Relaxed structures from a DFT study of these cases:
- F in place of one Si atom 0.6 Å below the Ni-terminated δ-Ni2Si(100) surface; axes b < a < c
- F in place of one Si atom 3.1 Å below the Ni-terminated δ-Ni2Si(100) surface; axes b < a < c
- F in place of one Si atom 3.5 Å below the Ni-terminated δ-Ni2Si(100) surface; axes b < a < c

They can include metastable forms, forms that only their symmetry keeps from distorting, and reference structures, such as a clean host or a free molecule. Many lattices were held, and may come from another functional. Learned potentials proposed many of the starting structures, and made any amorphous part.

A slab (1 F, 40 Ni and 19 Si atoms), relaxed in rev-vdW-DF2 with the first 24 atoms held:
60
Lattice="7.9554 0 0 -3.4654 6.5672 0 0 0 25.6" pbc="T T F"
Ni 0.833 1.489 5.5
Ni -0.9 4.773 5.5
Ni 3.056 2.662 6.145
Ni 1.323 5.945 6.145
Si 6.811 0.446 6.372
Si 5.078 3.729 6.372
Si 2.833 0.446 6.732
Si 1.101 3.729 6.732
Ni -0.922 2.662 6.958
Ni -2.655 5.945 6.958
Ni 4.811 1.489 7.603
Ni 3.078 4.773 7.603
Ni 1.412 1.794 8.006
Ni -0.321 5.078 8.006
Ni 7.145 0.622 8.652
Ni 5.412 3.905 8.652
Si 3.39 2.838 8.878
Si 1.657 6.122 8.878
Si -0.588 2.838 9.238
Si -2.321 6.122 9.238
Ni 3.167 0.622 9.464
Ni 1.434 3.905 9.464
Ni 5.39 1.794 10.109
Ni 3.657 5.078 10.109
Ni 0.811 1.477 10.528
Ni -0.914 4.765 10.531
Ni 3.048 2.658 11.132
Ni 1.314 5.941 11.147
Si 6.808 0.444 11.405
Si 5.079 3.73 11.384
Si 2.821 0.438 11.749
Si 1.087 3.723 11.749
Ni -0.921 2.661 12.034
Ni -2.655 5.947 12.034
Ni 4.793 1.492 12.577
Ni 3.07 4.756 12.577
Ni 1.39 1.783 13.01
Ni -0.367 5.053 13.035
Ni 5.398 3.898 13.642
Ni 7.138 0.618 13.683
Si 3.38 2.833 13.915
Si 1.668 6.127 13.853
Ni 3.125 0.591 14.395
Si -0.661 2.787 14.365
Ni 1.385 3.888 14.396
Si -2.404 6.09 14.365
Ni 5.275 1.771 15.061
Ni 3.573 4.995 15.061
Ni 0.974 1.563 15.508
Ni -0.943 4.749 15.627
Ni 1.222 5.892 16.021
Ni 3.071 2.669 16.187
Si 2.754 0.425 16.713
Ni -0.955 2.489 16.686
Si 1.039 3.675 16.714
Si 5.012 3.694 16.739
Ni -2.817 6.016 16.686
Ni 4.818 1.317 17.405
Ni 2.941 4.875 17.406
F 6.042 0.039 18.273

A slab (1 F, 40 Ni and 19 Si atoms), relaxed in rev-vdW-DF2 with the first 24 atoms held:
60
Lattice="7.9554 0 0 -3.4654 6.5672 0 0 0 25.6" pbc="T T F"
Ni 0.833 1.489 5.5
Ni -0.9 4.773 5.5
Ni 3.056 2.662 6.145
Ni 1.323 5.945 6.145
Si 6.811 0.446 6.372
Si 5.078 3.729 6.372
Si 2.833 0.446 6.732
Si 1.101 3.729 6.732
Ni -0.922 2.662 6.958
Ni -2.655 5.945 6.958
Ni 4.811 1.489 7.603
Ni 3.078 4.773 7.603
Ni 1.412 1.794 8.006
Ni -0.321 5.078 8.006
Ni 7.145 0.622 8.652
Ni 5.412 3.905 8.652
Si 3.39 2.838 8.878
Si 1.657 6.122 8.878
Si -0.588 2.838 9.238
Si -2.321 6.122 9.238
Ni 3.167 0.622 9.464
Ni 1.434 3.905 9.464
Ni 5.39 1.794 10.109
Ni 3.657 5.078 10.109
Ni 0.812 1.48 10.531
Ni -0.913 4.764 10.535
Ni 3.051 2.659 11.14
Ni 1.316 5.942 11.134
Si 6.809 0.448 11.404
Si 5.08 3.73 11.386
Si 2.824 0.435 11.75
Si 1.087 3.729 11.752
Ni -0.919 2.668 12.045
Ni -2.652 5.947 12.032
Ni 4.798 1.474 12.573
Ni 3.061 4.776 12.574
Ni 1.394 1.781 13.008
Ni -0.35 5.062 13.046
Ni 5.403 3.905 13.642
Ni 7.14 0.632 13.675
Si 3.38 2.834 13.877
Si 1.677 6.137 13.917
Ni 3.127 0.587 14.427
Si -0.651 2.793 14.39
Ni 1.396 3.89 14.417
Si -2.394 6.098 14.358
Ni 5.283 1.798 15.032
Ni 3.58 5.031 15.037
Ni 0.96 1.561 15.504
Ni -0.945 4.723 15.651
Ni 3.05 2.647 16.125
Ni 1.248 5.894 16.101
Si 5.013 3.727 16.629
Si 1.025 3.683 16.741
Ni -2.815 6.037 16.692
Si 2.785 0.429 16.756
Ni -0.955 2.486 16.79
Ni 4.782 1.431 17.391
Ni 2.997 4.765 17.357
F 6.555 0.978 18.031

A slab (1 F, 40 Ni and 19 Si atoms), relaxed in rev-vdW-DF2 with the first 24 atoms held:
60
Lattice="7.9554 0 0 -3.4654 6.5672 0 0 0 25.6" pbc="T T F"
Ni 0.833 1.489 5.5
Ni -0.9 4.773 5.5
Ni 3.056 2.662 6.145
Ni 1.323 5.945 6.145
Si 6.811 0.446 6.372
Si 5.078 3.729 6.372
Si 2.833 0.446 6.732
Si 1.101 3.729 6.732
Ni -0.922 2.662 6.958
Ni -2.655 5.945 6.958
Ni 4.811 1.489 7.603
Ni 3.078 4.773 7.603
Ni 1.412 1.794 8.006
Ni -0.321 5.078 8.006
Ni 7.145 0.622 8.652
Ni 5.412 3.905 8.652
Si 3.39 2.838 8.878
Si 1.657 6.122 8.878
Si -0.588 2.838 9.238
Si -2.321 6.122 9.238
Ni 3.167 0.622 9.464
Ni 1.434 3.905 9.464
Ni 5.39 1.794 10.109
Ni 3.657 5.078 10.109
Ni 0.832 1.507 10.515
Ni -0.886 4.759 10.515
Ni 3.067 2.653 11.136
Ni 1.321 5.96 11.135
Si 6.816 0.452 11.413
Si 5.083 3.729 11.424
Si 1.106 3.736 11.721
Si 2.82 0.438 11.8
Ni -2.654 5.942 11.883
Ni -0.919 2.666 12.014
Ni 4.819 1.491 12.575
Ni 3.073 4.772 12.586
Ni 1.357 1.866 13
Ni -0.309 4.999 13.008
Ni 7.139 0.58 13.678
Ni 5.374 3.934 13.693
Si 3.377 2.833 13.86
Si 1.642 6.115 13.863
Si -0.672 2.801 14.324
F -2.36 6.201 14.279
Ni 3.105 0.585 14.374
Ni 1.374 3.878 14.47
Ni 5.297 1.743 15.033
Ni 3.534 5.022 15.095
Ni 0.812 1.51 15.67
Ni -0.905 4.771 15.651
Ni 2.964 2.615 16.079
Ni 1.23 5.908 16.086
Si 2.75 0.409 16.715
Si 6.689 0.363 16.7
Si 4.936 3.697 16.661
Ni -1.04 2.615 16.75
Si 0.998 3.682 16.769
Ni -2.74 5.91 16.94
Ni 4.717 1.456 17.373
Ni 2.966 4.717 17.419

A slab (1 F, 40 Ni and 19 Si atoms), relaxed in rev-vdW-DF2 with the first 24 atoms held:
60
Lattice="7.9554 0 0 -3.4654 6.5672 0 0 0 25.6" pbc="T T F"
Ni 0.833 1.489 5.5
Ni -0.9 4.773 5.5
Ni 3.056 2.662 6.145
Ni 1.323 5.945 6.145
Si 6.811 0.446 6.372
Si 5.078 3.729 6.372
Si 2.833 0.446 6.732
Si 1.101 3.729 6.732
Ni -0.922 2.662 6.958
Ni -2.655 5.945 6.958
Ni 4.811 1.489 7.603
Ni 3.078 4.773 7.603
Ni 1.412 1.794 8.006
Ni -0.321 5.078 8.006
Ni 7.145 0.622 8.652
Ni 5.412 3.905 8.652
Si 3.39 2.838 8.878
Si 1.657 6.122 8.878
Si -0.588 2.838 9.238
Si -2.321 6.122 9.238
Ni 3.167 0.622 9.464
Ni 1.434 3.905 9.464
Ni 5.39 1.794 10.109
Ni 3.657 5.078 10.109
Ni 0.833 1.503 10.516
Ni -0.885 4.757 10.513
Ni 3.068 2.656 11.136
Ni 1.322 5.961 11.135
Si 6.818 0.454 11.406
Si 5.082 3.73 11.427
Si 1.104 3.744 11.723
Si 2.82 0.439 11.795
Ni -2.652 5.938 11.894
Ni -0.92 2.67 12.016
Ni 4.817 1.491 12.577
Ni 3.075 4.778 12.588
Ni 1.364 1.884 12.99
Ni -0.322 5.009 13.014
Ni 7.12 0.594 13.667
Ni 5.37 3.951 13.695
Si 3.379 2.842 13.864
Si 1.64 6.117 13.867
Si -0.682 2.819 14.326
F -2.388 6.404 14.297
Ni 3.114 0.581 14.378
Ni 1.368 3.884 14.475
Ni 5.292 1.757 15.037
Ni 3.532 5.038 15.093
Ni -0.913 4.797 15.637
Ni 0.783 1.544 15.71
Ni 2.952 2.62 16.078
Ni 1.23 5.922 16.094
Si 4.925 3.715 16.631
Si 2.747 0.417 16.724
Si 6.675 0.385 16.738
Ni -1.058 2.646 16.765
Si 0.991 3.698 16.777
Ni -2.749 5.923 16.927
Ni 4.703 1.478 17.381
Ni 2.963 4.725 17.418

A slab (1 F, 40 Ni and 19 Si atoms), relaxed in rev-vdW-DF2 with the first 24 atoms held:
60
Lattice="7.9554 0 0 -3.4654 6.5672 0 0 0 25.6" pbc="T T F"
Ni 0.833 1.489 5.5
Ni -0.9 4.773 5.5
Ni 3.056 2.662 6.145
Ni 1.323 5.945 6.145
Si 6.811 0.446 6.372
Si 5.078 3.729 6.372
Si 2.833 0.446 6.732
Si 1.101 3.729 6.732
Ni -0.922 2.662 6.958
Ni -2.655 5.945 6.958
Ni 4.811 1.489 7.603
Ni 3.078 4.773 7.603
Ni 1.412 1.794 8.006
Ni -0.321 5.078 8.006
Ni 7.145 0.622 8.652
Ni 5.412 3.905 8.652
Si 3.39 2.838 8.878
Si 1.657 6.122 8.878
Si -0.588 2.838 9.238
Si -2.321 6.122 9.238
Ni 3.167 0.622 9.464
Ni 1.434 3.905 9.464
Ni 5.39 1.794 10.109
Ni 3.657 5.078 10.109
Ni 0.811 1.473 10.525
Ni -0.894 4.774 10.528
Ni 3.011 2.658 11.117
Ni 1.337 5.96 11.121
Si 5.064 3.726 11.369
Si 6.804 0.438 11.48
Si 2.869 0.441 11.785
Si 1.13 3.786 11.822
Ni -0.897 2.659 11.999
Ni -2.638 5.958 12.002
Ni 4.776 1.604 12.541
Ni 3.133 4.754 12.585
Ni 1.364 1.771 13.019
Ni -0.387 5.047 13.014
Ni 5.446 3.925 13.584
Ni 7.184 0.591 13.797
Si 3.399 2.865 13.934
F 1.748 6.531 13.953
Si -0.599 2.824 14.318
Si -2.323 6.083 14.341
Ni 3.124 0.625 14.406
Ni 1.425 3.881 14.411
Ni 3.766 4.92 15.125
Ni 5.326 2.079 15.161
Ni -0.771 4.807 15.542
Ni 0.922 1.513 15.601
Ni 1.421 5.92 15.941
Ni 3.036 2.626 16.196
Si 6.863 0.432 16.634
Si 2.937 0.374 16.724
Si 1.126 3.79 16.734
Ni -0.887 2.702 16.813
Ni -2.574 5.893 16.794
Si 4.991 3.653 16.947
Ni 4.892 1.365 17.403
Ni 3.062 4.838 17.427
